Relaxed structures from a DFT study of Si on Ga's site at the perfect basal screw dislocation in GaN (P63mc)

They can include metastable forms and reference structures, such as a clean host or a free molecule. Learned potentials proposed many of the starting structures, and made any amorphous part.

The defect in the dipole's cell (Ga287N288Si), relaxed in r2SCAN:
576
Lattice="16.6421 -15.5336 1.5917 16.5744 15.5336 -1.592 0 0 12.7345" pbc="T T T"
N 23.27 7.44 -0.688
Ga 10.366 8.059 -0.626
N 12.208 7.45 -0.476
Ga 21.433 8.091 -0.518
N 21.435 10.044 -0.497
Ga 12.19 10.659 -0.493
N 21.432 4.876 -0.409
Ga 12.221 5.495 -0.417
N 17.737 7.459 -0.41
Ga 15.899 8.091 -0.401
N 15.898 10.042 -0.404
Ga 17.739 10.68 -0.399
N 15.905 4.868 -0.315
Ga 17.741 5.509 -0.326
N 17.725 12.631 -0.324
Ga 15.891 13.269 -0.3
N 12.205 2.264 -0.184
Ga 21.405 2.928 -0.249
N 17.724 2.275 -0.138
Ga 15.892 2.916 -0.147
N 15.93 -0.318 0.136
Ga 17.757 0.329 0.111
N 21.45 -0.321 0.201
Ga 12.24 0.318 0.18
N 3.858 2.276 0.208
Ga 29.74 2.904 0.194
N 17.772 -2.903 0.325
Ga 15.93 -2.268 0.299
Ga 23.247 0.361 0.264
N 12.246 -2.918 0.389
Ga 21.459 -2.27 0.418
N 10.43 -0.323 0.376
N 26.02 2.187 0.366
Ga 10.413 -2.268 0.531
N 23.306 -2.895 0.629
Ga 7.609 2.903 0.561
N 7.612 4.856 0.613
Ga 26.052 5.488 0.629
N 10.404 -5.501 0.652
Ga 23.307 -4.852 0.66
N 27.013 -5.521 0.944
Ga 6.701 -4.848 0.936
Ga 24.203 8.085 0.882
N 6.688 -2.894 0.963
Ga 24.223 2.89 1.035
N 24.227 4.839 0.978
Ga 9.442 5.485 0.968
N 9.43 7.442 0.954
Si 27.023 -2.277 1.082
N 20.5 7.461 1.088
Ga 13.133 8.089 1.12
N 13.127 10.052 1.098
Ga 20.505 10.679 1.111
N 28.7 -2.877 1.184
Ga 4.853 -2.27 1.173
N 27.042 -0.502 1.192
N 9.393 2.251 1.243
N 13.147 4.862 1.199
Ga 20.502 5.513 1.184
N 14.972 7.459 1.191
Ga 18.662 8.095 1.175
N 18.662 10.046 1.184
Ga 14.974 10.673 1.187
Ga 6.644 0.351 1.316
N 18.665 4.873 1.272
Ga 14.982 5.504 1.263
N 14.948 12.625 1.264
Ga 18.656 13.268 1.275
N 4.836 -0.319 1.39
Ga 28.845 0.292 1.409
N 20.471 2.274 1.382
Ga 13.135 2.912 1.398
Ga 18.646 2.922 1.431
N 32.533 -0.318 1.455
Ga 1.149 0.329 1.48
N 14.969 2.272 1.459
N 14.999 -13.267 1.724
N 18.689 -0.317 1.728
Ga 15 0.322 1.71
Ga 20.51 0.34 1.744
Ga 18.678 -12.612 1.751
N 13.177 -0.322 1.787
N 28.799 2.229 1.771
Ga 4.794 2.926 1.84
N 18.696 -10.661 1.912
Ga 15.013 -10.033 1.921
N 15.01 -2.909 1.907
Ga 18.695 -2.266 1.908
N 13.177 -10.685 1.989
Ga 20.533 -10.021 2
N 15.007 -8.084 1.993
Ga 18.694 -7.439 2.009
N 18.7 -5.488 1.999
Ga 15.009 -4.859 1.993
N 20.539 -2.903 2.012
Ga 13.171 -2.272 1.954
N 24.308 -0.309 2.024
Ga 9.445 0.319 1.959
N 6.589 2.244 2.025
Ga 26.985 2.901 1.952
N 20.535 -8.071 2.096
Ga 13.167 -7.449 2.06
N 13.172 -5.501 2.074
Ga 20.539 -4.856 2.074
N 9.465 -8.095 2.234
N 9.463 -2.907 2.165
Ga 24.247 -2.245 2.216
N 26.997 4.84 2.179
Ga 6.662 5.489 2.195
Ga 24.237 -7.45 2.304
N 24.252 -5.483 2.273
Ga 9.472 -4.857 2.257
N 7.634 -5.495 2.506
Ga 26.087 -4.873 2.508
N 26.15 -2.873 2.488
Ga 7.64 -2.256 2.544
N 23.27 7.439 2.494
N 10.389 4.854 2.599
Ga 23.274 5.486 2.58
Ga 10.363 8.083 2.557
N 23.199 2.239 2.75
N 12.205 7.459 2.706
Ga 21.433 8.091 2.665
N 21.435 10.044 2.686
Ga 12.21 10.663 2.698
N 3.917 -2.902 2.764
Ga 29.764 -2.265 2.831
N 7.686 -0.312 2.755
Ga 26.039 0.306 2.829
Ga 10.377 2.907 2.833
N 21.431 4.876 2.774
Ga 12.219 5.502 2.766
N 17.737 7.46 2.773
Ga 15.898 8.091 2.783
N 15.895 10.044 2.777
Ga 17.738 10.68 2.784
Ga 21.402 2.927 2.934
N 15.905 4.867 2.868
Ga 17.741 5.509 2.857
N 17.724 12.631 2.856
Ga 15.888 13.266 2.882
N 2.074 -0.316 3.046
N 29.778 -0.329 2.986
Ga 3.901 0.34 3.031
N 12.205 2.264 2.999
N 17.725 2.274 3.045
Ga 15.893 2.916 3.036
Ga 31.609 0.323 3.063
N 17.755 -13.26 3.321
Ga 15.925 -12.618 3.329
N 15.93 -0.318 3.319
Ga 17.757 0.328 3.295
N 21.452 -0.323 3.384
Ga 12.24 0.317 3.363
N 3.858 2.275 3.391
Ga 29.74 2.906 3.375
N 15.937 -10.671 3.499
Ga 17.773 -10.025 3.51
N 17.774 -2.904 3.508
Ga 15.932 -2.268 3.482
Ga 23.25 0.357 3.46
N 26.002 2.233 3.532
N 21.462 -10.655 3.593
Ga 12.252 -10.035 3.602
N 17.771 -8.076 3.594
Ga 15.93 -7.443 3.584
N 15.935 -5.494 3.586
Ga 17.773 -4.854 3.582
N 12.247 -2.918 3.573
Ga 21.475 -2.272 3.6
N 10.43 -0.324 3.56
N 12.24 -8.087 3.66
Ga 21.465 -7.443 3.703
N 21.476 -5.487 3.681
Ga 12.244 -4.865 3.672
Ga 10.413 -2.268 3.715
Ga 7.609 2.904 3.745
Ga 10.399 -7.45 3.811
N 10.405 -5.5 3.836
Ga 23.312 -4.852 3.845
N 23.334 -2.893 3.802
N 7.613 4.856 3.797
Ga 26.051 5.49 3.812
N 23.303 -8.087 3.873
N 27.006 -5.485 4.118
Ga 6.701 -4.848 4.12
N 6.688 -2.894 4.146
N 9.432 7.448 4.136
Ga 24.202 8.085 4.064
Ga 24.215 2.903 4.216
N 24.222 4.849 4.163
Ga 9.443 5.49 4.15
Ga 27.041 -2.262 4.251
N 20.5 7.462 4.271
Ga 13.136 8.084 4.308
N 13.135 10.035 4.291
Ga 20.504 10.68 4.294
N 28.854 -2.923 4.385
Ga 4.852 -2.27 4.357
N 27.041 -0.329 4.391
N 9.393 2.25 4.427
N 13.147 4.863 4.381
Ga 14.983 5.502 4.447
Ga 20.501 5.513 4.367
N 14.975 7.455 4.374
Ga 18.662 8.095 4.358
N 18.661 10.046 4.367
Ga 14.976 10.674 4.374
Ga 6.644 0.351 4.499
N 18.665 4.872 4.455
N 14.971 12.623 4.46
Ga 18.654 13.268 4.458
N 4.836 -0.319 4.574
N 32.531 -0.32 4.637
Ga 28.851 0.323 4.598
N 14.969 2.272 4.643
N 20.47 2.273 4.566
Ga 13.135 2.913 4.581
Ga 18.646 2.922 4.614
Ga 1.147 0.328 4.663
N 14.997 -13.267 4.905
Ga 18.678 -12.612 4.935
N 18.689 -0.317 4.912
Ga 15.001 0.322 4.893
Ga 20.511 0.339 4.927
N 13.177 -0.322 4.97
N 28.81 2.259 4.959
Ga 4.794 2.926 5.024
N 18.696 -10.661 5.096
Ga 15.014 -10.032 5.103
N 15.011 -2.909 5.09
Ga 13.171 -2.272 5.138
Ga 18.699 -2.267 5.09
Ga 9.444 0.319 5.143
Ga 26.984 2.907 5.129
N 13.178 -10.683 5.167
Ga 20.534 -10.021 5.184
N 15.008 -8.083 5.176
Ga 13.168 -7.447 5.244
Ga 18.694 -7.439 5.193
N 18.701 -5.488 5.183
Ga 15.01 -4.858 5.177
N 20.545 -2.902 5.192
N 24.301 -0.311 5.203
N 6.589 2.244 5.209
N 20.535 -8.071 5.28
N 13.172 -5.499 5.258
Ga 20.541 -4.856 5.257
N 9.462 -2.907 5.348
N 9.465 -8.093 5.416
Ga 9.472 -4.856 5.441
Ga 24.251 -2.25 5.423
N 26.996 4.848 5.362
Ga 6.663 5.488 5.379
Ga 24.234 -7.451 5.489
N 24.243 -5.493 5.458
N 7.634 -5.494 5.689
Ga 26.077 -4.861 5.708
Ga 7.639 -2.256 5.728
N 23.268 7.443 5.678
Ga 10.366 8.083 5.743
N 26.076 -2.907 5.781
N 10.388 4.855 5.782
Ga 23.271 5.491 5.765
Ga 21.432 8.093 5.849
N 3.916 -2.902 5.947
N 7.686 -0.312 5.939
N 23.197 2.242 5.932
Ga 12.219 5.499 5.95
N 12.206 7.452 5.892
N 21.433 10.045 5.87
Ga 12.211 10.666 5.879
Ga 29.781 -2.271 6.01
Ga 26.051 0.323 6.005
Ga 10.377 2.908 6.017
N 21.429 4.877 5.958
Ga 17.741 5.508 6.041
N 17.738 7.459 5.957
Ga 15.899 8.09 5.966
N 15.898 10.041 5.963
Ga 17.739 10.68 5.968
N 17.731 12.63 6.044
Ga 21.401 2.928 6.118
N 15.905 4.866 6.052
Ga 15.897 13.266 6.069
N 2.074 -0.316 6.229
N 29.782 -0.325 6.17
Ga 3.9 0.339 6.214
Ga 31.609 0.323 6.249
N 12.205 2.265 6.183
N 17.725 2.274 6.228
Ga 15.893 2.915 6.22
N 17.754 -13.26 6.504
Ga 15.924 -12.618 6.513
N 15.93 -0.318 6.503
Ga 12.24 0.318 6.547
Ga 17.758 0.328 6.478
N 21.449 -0.321 6.569
Ga 23.251 0.356 6.639
N 3.858 2.275 6.575
Ga 29.744 2.914 6.561
N 15.936 -10.67 6.682
Ga 17.773 -10.025 6.693
N 17.776 -2.903 6.69
Ga 15.933 -2.268 6.665
N 10.43 -0.324 6.743
N 26.001 2.244 6.717
N 21.462 -10.656 6.777
Ga 12.253 -10.035 6.784
N 12.241 -8.086 6.842
N 17.772 -8.075 6.777
Ga 15.931 -7.442 6.768
N 15.936 -5.493 6.77
Ga 17.774 -4.854 6.766
N 12.247 -2.918 6.756
Ga 21.467 -2.27 6.79
Ga 21.465 -7.443 6.887
N 21.472 -5.489 6.867
Ga 12.244 -4.865 6.855
Ga 10.413 -2.268 6.898
Ga 7.609 2.904 6.929
Ga 10.399 -7.45 6.994
N 10.405 -5.5 7.019
Ga 23.308 -4.85 7.028
N 23.307 -2.893 7.003
N 7.613 4.857 6.982
Ga 26.051 5.491 6.996
N 23.303 -8.089 7.059
Ga 24.202 8.086 7.248
N 27.011 -5.494 7.312
Ga 6.7 -4.848 7.303
N 6.687 -2.893 7.33
N 24.221 4.853 7.346
Ga 9.444 5.491 7.334
N 9.433 7.449 7.322
Ga 27.022 -2.268 7.44
Ga 24.217 2.906 7.394
Ga 4.851 -2.271 7.541
N 20.5 7.462 7.455
Ga 13.136 8.083 7.49
Ga 18.662 8.096 7.542
N 13.137 10.035 7.476
Ga 20.504 10.68 7.479
N 28.851 -2.92 7.57
N 27.039 -0.328 7.582
N 9.393 2.25 7.611
N 13.147 4.863 7.566
N 18.664 4.873 7.639
Ga 14.983 5.502 7.631
Ga 20.501 5.514 7.551
N 14.975 7.454 7.558
N 18.661 10.046 7.553
Ga 14.977 10.674 7.557
N 14.971 12.623 7.646
Ga 18.653 13.267 7.646
Ga 6.643 0.351 7.683
N 4.835 -0.319 7.757
N 32.534 -0.319 7.822
Ga 1.148 0.329 7.847
Ga 28.849 0.32 7.778
N 14.969 2.272 7.827
N 20.469 2.275 7.75
Ga 13.135 2.912 7.765
Ga 18.645 2.922 7.798
N 15 -13.265 8.09
Ga 18.678 -12.612 8.118
N 18.688 -0.317 8.096
Ga 15 0.322 8.076
Ga 20.509 0.341 8.11
N 28.812 2.26 8.142
N 13.177 -0.323 8.154
Ga 4.794 2.926 8.207
N 18.696 -10.661 8.279
Ga 15.015 -10.03 8.288
N 15.011 -2.909 8.273
Ga 13.171 -2.272 8.321
Ga 18.696 -2.266 8.276
Ga 9.444 0.319 8.326
Ga 26.986 2.909 8.312
N 13.18 -10.675 8.353
Ga 20.533 -10.021 8.367
N 15.009 -8.081 8.36
Ga 13.168 -7.447 8.427
Ga 18.694 -7.439 8.377
N 13.172 -5.499 8.441
N 18.7 -5.488 8.368
Ga 15.009 -4.858 8.36
Ga 20.54 -4.855 8.442
N 20.539 -2.902 8.383
N 24.3 -0.314 8.388
N 6.588 2.244 8.392
N 20.535 -8.071 8.465
N 9.462 -2.907 8.532
N 26.996 4.849 8.547
N 9.465 -8.091 8.6
N 24.245 -5.49 8.642
Ga 9.472 -4.857 8.624
Ga 24.251 -2.252 8.609
Ga 6.663 5.491 8.563
Ga 24.236 -7.448 8.671
N 7.633 -5.493 8.873
Ga 26.08 -4.857 8.894
Ga 7.639 -2.256 8.911
Ga 23.272 5.492 8.948
N 23.269 7.444 8.862
Ga 10.365 8.086 8.928
N 26.077 -2.904 9.011
N 10.389 4.853 8.964
Ga 21.432 8.093 9.033
N 3.916 -2.901 9.134
N 7.686 -0.312 9.122
N 23.197 2.243 9.114
N 21.43 4.878 9.141
Ga 12.219 5.501 9.134
N 12.206 7.457 9.077
N 17.737 7.46 9.142
N 21.434 10.045 9.054
Ga 12.215 10.666 9.058
Ga 29.781 -2.271 9.183
Ga 26.052 0.323 9.181
Ga 10.377 2.906 9.2
N 15.905 4.867 9.236
Ga 17.741 5.509 9.225
Ga 15.899 8.091 9.15
N 15.895 10.043 9.15
Ga 17.737 10.68 9.154
N 17.722 12.631 9.232
Ga 21.401 2.929 9.301
Ga 15.884 13.265 9.258
N 2.073 -0.316 9.415
N 29.784 -0.325 9.354
Ga 3.9 0.339 9.398
Ga 31.61 0.323 9.431
N 12.205 2.264 9.366
N 17.725 2.275 9.413
Ga 15.892 2.915 9.404
N 17.756 -13.26 9.688
Ga 15.926 -12.618 9.697
N 15.929 -0.318 9.686
Ga 12.24 0.317 9.73
Ga 17.756 0.329 9.662
Ga 29.745 2.914 9.742
Ga 15.93 -2.268 9.849
N 21.449 -0.321 9.753
Ga 23.247 0.358 9.812
N 3.858 2.276 9.759
N 15.937 -10.669 9.866
Ga 17.773 -10.025 9.877
Ga 17.772 -4.854 9.95
N 12.247 -2.918 9.94
N 17.771 -2.903 9.874
N 10.43 -0.324 9.927
N 26.002 2.242 9.902
N 21.463 -10.654 9.961
Ga 12.253 -10.033 9.969
N 12.24 -8.085 10.026
N 17.771 -8.075 9.961
Ga 15.93 -7.442 9.952
N 15.935 -5.493 9.954
Ga 12.244 -4.866 10.039
Ga 21.468 -2.27 9.976
Ga 21.465 -7.442 10.071
N 21.476 -5.487 10.052
Ga 10.413 -2.268 10.082
Ga 7.609 2.902 10.112
N 23.305 -8.083 10.245
Ga 10.399 -7.451 10.179
N 10.404 -5.5 10.203
Ga 23.312 -4.848 10.211
N 23.319 -2.892 10.199
N 7.612 4.855 10.164
Ga 26.052 5.486 10.181
Ga 24.203 8.084 10.433
N 27.011 -5.483 10.506
Ga 6.701 -4.848 10.487
N 6.688 -2.894 10.514
N 24.221 4.852 10.529
Ga 9.442 5.486 10.515
N 9.431 7.443 10.502
Ga 27.039 -2.257 10.633
Ga 24.219 2.905 10.573
N 20.501 7.462 10.639
N 28.855 -2.92 10.75
Ga 4.853 -2.27 10.725
N 13.147 4.861 10.748
Ga 20.502 5.514 10.735
N 14.973 7.457 10.742
Ga 13.135 8.087 10.675
Ga 18.662 8.095 10.726
N 13.13 10.047 10.666
N 18.662 10.046 10.736
Ga 14.974 10.674 10.744
Ga 20.505 10.68 10.662
N 27.042 -0.325 10.765
N 9.393 2.25 10.794
N 18.665 4.873 10.823
Ga 14.982 5.503 10.814
N 14.941 12.625 10.841
Ga 18.656 13.268 10.828
N 4.835 -0.319 10.941
Ga 6.644 0.35 10.866
N 20.471 2.275 10.934
Ga 13.136 2.911 10.948
N 32.53 -0.321 11.009
Ga 1.146 0.328 11.032
Ga 28.853 0.324 10.955
N 14.969 2.272 11.011
Ga 18.646 2.923 10.982
N 15.001 -13.265 11.274
Ga 18.678 -12.612 11.303
N 13.176 -0.322 11.338
N 18.687 -0.316 11.28
Ga 15 0.322 11.261
Ga 20.508 0.342 11.293
N 28.815 2.258 11.324
Ga 4.794 2.927 11.391
N 13.179 -10.676 11.537
N 18.696 -10.661 11.463
Ga 15.014 -10.03 11.472
N 15.008 -8.081 11.544
Ga 15.009 -4.859 11.544
N 15.01 -2.909 11.457
Ga 13.171 -2.272 11.505
Ga 18.692 -2.266 11.458
Ga 9.444 0.319 11.51
Ga 26.985 2.891 11.499
Ga 20.533 -10.021 11.551
N 20.534 -8.071 11.647
Ga 13.167 -7.449 11.612
Ga 18.693 -7.439 11.56
N 13.172 -5.501 11.626
N 18.699 -5.488 11.551
Ga 20.538 -4.855 11.624
N 20.534 -2.902 11.563
N 24.305 -0.322 11.578
N 6.588 2.243 11.576
N 9.463 -2.907 11.716
N 26.992 4.834 11.734
Ga 6.663 5.491 11.745
N 9.466 -8.095 11.785
N 24.261 -5.472 11.829
Ga 9.472 -4.857 11.808
Ga 24.25 -2.245 11.805
Ga 24.241 -7.443 11.855
N 7.634 -5.495 12.057
Ga 26.098 -4.858 12.095
Ga 7.64 -2.256 12.095
N 10.388 4.854 12.149
Ga 23.274 5.487 12.133
N 3.917 -2.902 12.316
N 26.172 -2.854 12.314
N 7.686 -0.312 12.306
N 23.204 2.241 12.298
Ga 29.756 -2.264 12.361
Ga 26.05 0.292 12.36
Ga 10.377 2.906 12.383
N 29.778 -0.326 12.54
N 2.074 -0.316 12.598
Ga 3.901 0.34 12.581
Ga 31.609 0.324 12.616
N 17.754 -13.26 12.872
Ga 15.925 -12.618 12.881
N 15.936 -10.67 13.05
N 21.463 -10.654 13.144
Ga 17.772 -10.025 13.061
N 17.771 -8.076 13.145
Ga 15.93 -7.443 13.136
N 15.935 -5.493 13.138
Ga 17.772 -4.854 13.133
Ga 12.25 -10.041 13.155
N 12.239 -8.091 13.211
N 21.474 -5.489 13.232
Ga 12.244 -4.865 13.223
Ga 21.464 -7.444 13.253
N 23.305 -8.082 13.424
Ga 10.399 -7.452 13.362
